Relaxed structures from a DFT study of gaseous ZrOF; name: fluorooxozirconium

They can include metastable forms and fragments. An ion may have rearranged or come apart. Learned potentials proposed many of the starting structures.

The neutral form of ZrOF (1 F, 1 O and 1 Zr atoms, doublet), relaxed in ωB97X-D3(BJ):
3
pbc="F F F"
Zr -0.128 -0.37 0.583
O 1.478 0.095 0.165
F -1.351 0.275 -0.748

The cation of ZrOF (1 F, 1 O and 1 Zr atoms, charge +1, singlet), relaxed in ωB97X-D3(BJ):
3
pbc="F F F"
Zr -0.117 -0.347 0.603
O 1.421 0.134 0.118
F -1.304 0.214 -0.721

The anion of ZrOF (1 F, 1 O and 1 Zr atoms, charge -1, singlet), relaxed in ωB97X-D3(BJ):
3
pbc="F F F"
Zr -0.097 -0.363 0.603
O 1.514 0.144 0.123
F -1.417 0.219 -0.726
